Relaxed crystal structures

Cu2ZnGeTe4 (I-42m), no spin, relaxed in r2SCAN+rVV10:
{"group": "I-42m", "cell": {"a": 5.995, "c": 11.916}, "sites": [["Cu", "4d", 0, 0.5, 0.25], ["Zn", "2a", 0, 0, 0], ["Ge", "2b", 0, 0, 0.5], ["Te", "8i", 0.2488, 0.2488, 0.3674]]}

RbCeTe2 (R-3m), relaxed in r2SCAN+rVV10:
{"group": "R-3m", "cell": {"a": 4.672, "c": 25.226}, "sites": [["Rb", "3a", 0, 0, 0], ["Ce", "3b", 0, 0, 0.5], ["Te", "6c", 0, 0, 0.236]]}
